Relaxed surfaces of Ca2Ni7P4 (Pmn21)

Miller indices refer to the conventional cell with roughly a = 3.7 Å, b = 9.2 Å, c = 10.4 Å. A slab's termination, or an adsorbate's site, needn't be the most stable one. Unless it was free, the lattice is the bulk crystal's, which may come from another functional.

A (001) slab (4 Ca, 14 Ni and 8 P atoms), relaxed in r2SCAN with the first 11 atoms held:
26
Lattice="3.6673 0 0 0 9.1253 0 0 0 24.6666" pbc="T T F"
Ni 0 6.243 10.561
P 0 1.653 10.797
Ca 1.834 8.57 10.768
Ni 0 3.79 10.975
Ni 1.834 2.304 12.01
P 0 7.423 12.656
Ni 0 0.55 12.764
Ca 1.834 5.129 12.986
Ni 0 2.776 13.793
Ni 1.834 8.263 13.851
P 1.834 1.434 13.96
P 1.834 1.787 7.562
Ca 0 4.128 7.877
Ni 1.834 8.723 7.906
P 0 7.625 8.523
Ni 0 1.031 8.649
Ni 1.834 6.461 8.763
Ni 1.834 2.528 9.636
P 1.834 4.807 10.12
Ni 0 6.675 14.698
Ni 1.834 3.144 15.324
P 0 4.361 15.413
Ni 1.834 5.471 15.933
Ca 0 0.72 16.05
P 1.834 7.639 16.118
Ni 0 6.969 17.009

A (001) slab (4 Ca, 14 Ni and 8 P atoms), relaxed in r2SCAN with the first 16 atoms held:
26
Lattice="3.6673 0 0 0 9.1253 0 0 0 24.6666" pbc="T T F"
P 1.834 1.787 6.312
Ca 0 4.128 6.627
Ni 1.834 8.723 6.656
P 0 7.625 7.273
Ni 0 1.031 7.399
Ni 1.834 6.461 7.513
Ni 1.834 2.528 8.386
P 1.834 4.807 8.87
Ni 0 6.243 9.311
P 0 1.653 9.547
Ca 1.834 8.57 9.518
Ni 0 3.79 9.725
Ni 1.834 2.304 10.76
P 0 7.423 11.406
Ni 0 0.55 11.514
Ca 1.834 5.129 11.736
Ni 0 2.79 12.487
P 1.834 1.387 12.698
Ni 1.834 8.258 12.7
Ni 0 6.651 13.451
Ni 1.834 3.114 14.04
P 0 4.335 14.14
Ni 1.834 5.441 14.68
Ca 0 0.717 14.803
P 1.834 7.612 14.897
Ni 0 6.945 15.77

A (001) slab (4 Ca, 14 Ni and 8 P atoms), relaxed in r2SCAN with the first 15 atoms held:
26
Lattice="3.6673 0 0 0 9.1253 0 0 0 24.6666" pbc="T T F"
Ni 0 6.969 6.408
P 1.834 7.639 7.298
Ca 0 0.72 7.367
Ni 1.834 5.471 7.483
P 0 4.361 8.004
Ni 1.834 3.144 8.093
Ni 0 6.675 8.718
P 1.834 1.434 9.457
Ni 0 2.776 9.624
Ni 1.834 8.263 9.566
Ca 1.834 5.129 10.431
Ni 0 0.55 10.653
P 0 7.423 10.76
Ni 1.834 2.304 11.406
Ni 0 3.79 12.442
P 0 1.658 12.621
Ca 1.834 8.556 12.693
Ni 0 6.236 12.834
P 1.834 4.804 13.298
Ni 1.834 2.521 13.783
Ni 1.834 6.451 14.663
Ni 0 1.02 14.773
P 0 7.614 14.909
Ca 0 4.117 15.538
Ni 1.834 8.712 15.53
P 1.834 1.779 15.858

A (001) slab with CO2H added as an adsorbate (1 C, 8 Ca, 1 H, 28 Ni, 2 O and 16 P atoms), relaxed in r2SCAN with the first 32 atoms held:
56
Lattice="7.3346 0 0 0 9.1253 0 0 0 24.6666" pbc="T T F"
P 1.834 1.787 6.312
P 5.501 1.787 6.312
Ca 0 4.128 6.627
Ca 3.667 4.128 6.627
Ni 1.834 8.723 6.656
Ni 5.501 8.723 6.656
P 0 7.625 7.273
P 3.667 7.625 7.273
Ni 0 1.031 7.399
Ni 3.667 1.031 7.399
Ni 1.834 6.461 7.513
Ni 5.501 6.461 7.513
Ni 1.834 2.528 8.386
Ni 5.501 2.528 8.386
P 1.834 4.807 8.87
P 5.501 4.807 8.87
Ni 0 6.243 9.311
Ni 3.667 6.243 9.311
P 0 1.653 9.547
P 3.667 1.653 9.547
Ca 1.834 8.57 9.518
Ca 5.501 8.57 9.518
Ni 0 3.79 9.725
Ni 3.667 3.79 9.725
Ni 1.834 2.304 10.76
Ni 5.501 2.304 10.76
P 0 7.423 11.406
P 3.667 7.423 11.406
Ni 0 0.55 11.514
Ni 3.667 0.55 11.514
Ca 1.834 5.129 11.736
Ca 5.501 5.129 11.736
Ni 0 2.792 12.473
Ni 3.667 2.79 12.475
P 1.826 1.387 12.698
P 5.508 1.387 12.698
Ni 1.827 8.26 12.66
Ni 5.508 8.26 12.661
Ni 3.667 6.654 13.447
Ni 0 6.681 13.534
Ni 1.832 3.11 14.024
Ni 5.502 3.11 14.025
P 0 4.337 14.101
P 3.667 4.315 14.143
Ni 1.839 5.417 14.698
Ni 5.496 5.418 14.698
Ca 3.667 0.736 14.821
P 1.85 7.569 14.789
P 5.486 7.57 14.792
Ca -0.001 0.823 14.969
Ni 3.667 6.984 15.761
Ni 0.002 7.213 15.87
O 0.027 0.505 17.217
C 0.017 8.388 17.326
H 0.027 6.976 18.572
O 0.03 7.941 18.601

A (001) slab with CO2H added as an adsorbate (1 C, 8 Ca, 1 H, 28 Ni, 2 O and 16 P atoms), relaxed in r2SCAN with the first 32 atoms held:
56
Lattice="7.3346 0 0 0 9.1253 0 0 0 24.6666" pbc="T T F"
P 1.834 1.787 6.312
P 5.501 1.787 6.312
Ca 0 4.128 6.627
Ca 3.667 4.128 6.627
Ni 1.834 8.723 6.656
Ni 5.501 8.723 6.656
P 0 7.625 7.273
P 3.667 7.625 7.273
Ni 0 1.031 7.399
Ni 3.667 1.031 7.399
Ni 1.834 6.461 7.513
Ni 5.501 6.461 7.513
Ni 1.834 2.528 8.386
Ni 5.501 2.528 8.386
P 1.834 4.807 8.87
P 5.501 4.807 8.87
Ni 0 6.243 9.311
Ni 3.667 6.243 9.311
P 0 1.653 9.547
P 3.667 1.653 9.547
Ca 1.834 8.57 9.518
Ca 5.501 8.57 9.518
Ni 0 3.79 9.725
Ni 3.667 3.79 9.725
Ni 1.834 2.304 10.76
Ni 5.501 2.304 10.76
P 0 7.423 11.406
P 3.667 7.423 11.406
Ni 0 0.55 11.514
Ni 3.667 0.55 11.514
Ca 1.834 5.129 11.736
Ca 5.501 5.129 11.736
Ni 0.044 2.792 12.497
Ni 3.622 2.792 12.497
P 1.833 1.388 12.709
P 5.501 1.38 12.719
Ni 1.833 8.274 12.682
Ni 5.501 8.265 12.731
Ni 0.007 6.649 13.435
Ni 3.661 6.649 13.436
Ni 5.501 3.128 13.996
P 3.678 4.366 14.058
P 7.322 4.369 14.054
Ni 1.831 2.993 14.254
Ni 5.501 5.46 14.649
Ni 1.834 5.391 14.674
P 1.833 7.514 14.795
Ca 0.065 0.702 14.939
Ca 3.605 0.699 14.931
P 5.5 7.624 14.957
Ni 3.638 6.887 15.75
Ni 0.028 6.891 15.751
C 1.839 2.483 16.062
O 1.839 1.264 16.435
H 1.863 4.248 16.686
O 1.852 3.346 17.076

A (001) slab with CO2H added as an adsorbate (1 C, 8 Ca, 1 H, 28 Ni, 2 O and 16 P atoms), relaxed in r2SCAN with the first 32 atoms held:
56
Lattice="7.3346 0 0 0 9.1253 0 0 0 24.6666" pbc="T T F"
P 1.834 1.787 6.312
P 5.501 1.787 6.312
Ca 0 4.128 6.627
Ca 3.667 4.128 6.627
Ni 1.834 8.723 6.656
Ni 5.501 8.723 6.656
P 0 7.625 7.273
P 3.667 7.625 7.273
Ni 0 1.031 7.399
Ni 3.667 1.031 7.399
Ni 1.834 6.461 7.513
Ni 5.501 6.461 7.513
Ni 1.834 2.528 8.386
Ni 5.501 2.528 8.386
P 1.834 4.807 8.87
P 5.501 4.807 8.87
Ni 0 6.243 9.311
Ni 3.667 6.243 9.311
P 0 1.653 9.547
P 3.667 1.653 9.547
Ca 1.834 8.57 9.518
Ca 5.501 8.57 9.518
Ni 0 3.79 9.725
Ni 3.667 3.79 9.725
Ni 1.834 2.304 10.76
Ni 5.501 2.304 10.76
P 0 7.423 11.406
P 3.667 7.423 11.406
Ni 0 0.55 11.514
Ni 3.667 0.55 11.514
Ca 1.834 5.129 11.736
Ca 5.501 5.129 11.736
Ni 0.009 2.78 12.491
Ni 3.66 2.78 12.489
P 1.832 1.391 12.726
P 5.503 1.39 12.701
Ni 1.833 8.279 12.719
Ni 5.5 8.276 12.686
Ni 3.67 6.666 13.446
Ni 7.331 6.665 13.444
Ni 1.836 3.141 14.027
Ni 5.503 3.16 13.978
P 0.005 4.352 14.125
P 3.663 4.35 14.123
Ni 5.5 5.434 14.676
Ni 1.835 5.468 14.66
P 5.505 7.571 14.821
P 1.838 7.638 14.905
Ca 3.725 0.807 14.989
Ca 7.284 0.818 15.035
Ni 7.328 6.935 15.748
Ni 3.682 6.949 15.753
O 5.304 1.416 16.446
O 0.03 1.535 17.252
C 6.137 1.684 17.377
H 5.726 2.068 18.323

A (001) slab with CO2H added as an adsorbate (1 C, 8 Ca, 1 H, 28 Ni, 2 O and 16 P atoms), relaxed in r2SCAN with the first 30 atoms held:
56
Lattice="7.3346 0 0 0 9.1253 0 0 0 24.6666" pbc="T T F"
Ni 0 6.969 6.408
Ni 3.667 6.969 6.408
P 1.834 7.639 7.298
P 5.501 7.639 7.298
Ca 0 0.72 7.367
Ca 3.667 0.72 7.367
Ni 1.834 5.471 7.483
Ni 5.501 5.471 7.483
P 0 4.361 8.004
P 3.667 4.361 8.004
Ni 1.834 3.144 8.093
Ni 5.501 3.144 8.093
Ni 0 6.675 8.718
Ni 3.667 6.675 8.718
P 1.834 1.434 9.457
P 5.501 1.434 9.457
Ni 0 2.776 9.624
Ni 3.667 2.776 9.624
Ni 1.834 8.263 9.566
Ni 5.501 8.263 9.566
Ca 1.834 5.129 10.431
Ca 5.501 5.129 10.431
Ni 0 0.55 10.653
Ni 3.667 0.55 10.653
P 0 7.423 10.76
P 3.667 7.423 10.76
Ni 1.834 2.304 11.406
Ni 5.501 2.304 11.406
Ni 0 3.79 12.442
Ni 3.667 3.79 12.442
P 0 1.663 12.625
P 3.668 1.663 12.626
Ca 1.835 8.562 12.682
Ca 5.501 8.558 12.685
Ni 3.678 6.23 12.827
Ni 7.329 6.23 12.824
P 1.834 4.776 13.294
P 5.5 4.786 13.32
Ni 1.833 2.535 13.799
Ni 5.501 2.541 13.8
Ni 1.835 6.472 14.579
Ni 5.504 6.451 14.639
Ni 3.68 0.995 14.758
Ni 7.328 0.987 14.753
P 3.674 7.614 14.871
P 7.331 7.618 14.87
Ni 1.838 8.671 15.509
Ni 5.501 8.694 15.53
Ca 0.053 4.152 15.734
P 1.835 1.689 15.816
P 5.51 1.75 15.846
Ca 3.604 4.152 15.782
O 1.602 4.796 17.199
O 3.673 4.865 17.984
C 2.449 5.044 18.121
H 2.058 5.436 19.071

A (001) slab (8 Ca, 28 Ni and 16 P atoms), relaxed in r2SCAN with the first 32 atoms held:
52
Lattice="7.3346 0 0 0 9.1253 0 0 0 24.6666" pbc="T T F"
P 1.834 1.787 6.312
P 5.501 1.787 6.312
Ca 0 4.128 6.627
Ca 3.667 4.128 6.627
Ni 1.834 8.723 6.656
Ni 5.501 8.723 6.656
P 0 7.625 7.273
P 3.667 7.625 7.273
Ni 0 1.031 7.399
Ni 3.667 1.031 7.399
Ni 1.834 6.461 7.513
Ni 5.501 6.461 7.513
Ni 1.834 2.528 8.386
Ni 5.501 2.528 8.386
P 1.834 4.807 8.87
P 5.501 4.807 8.87
Ni 0 6.243 9.311
Ni 3.667 6.243 9.311
P 0 1.653 9.547
P 3.667 1.653 9.547
Ca 1.834 8.57 9.518
Ca 5.501 8.57 9.518
Ni 0 3.79 9.725
Ni 3.667 3.79 9.725
Ni 1.834 2.304 10.76
Ni 5.501 2.304 10.76
P 0 7.423 11.406
P 3.667 7.423 11.406
Ni 0 0.55 11.514
Ni 3.667 0.55 11.514
Ca 1.834 5.129 11.736
Ca 5.501 5.129 11.736
Ni 0 2.79 12.486
Ni 3.667 2.79 12.486
P 1.833 1.389 12.698
P 5.501 1.389 12.698
Ni 1.834 8.258 12.699
Ni 5.5 8.258 12.699
Ni 0 6.651 13.451
Ni 3.667 6.65 13.451
Ni 1.833 3.118 14.036
Ni 5.501 3.118 14.036
P 0 4.337 14.137
P 3.667 4.336 14.137
Ni 1.834 5.443 14.684
Ni 5.5 5.444 14.684
Ca 0 0.721 14.803
Ca 3.667 0.721 14.803
P 1.834 7.616 14.898
P 5.501 7.616 14.898
Ni 0 6.953 15.77
Ni 3.667 6.954 15.771
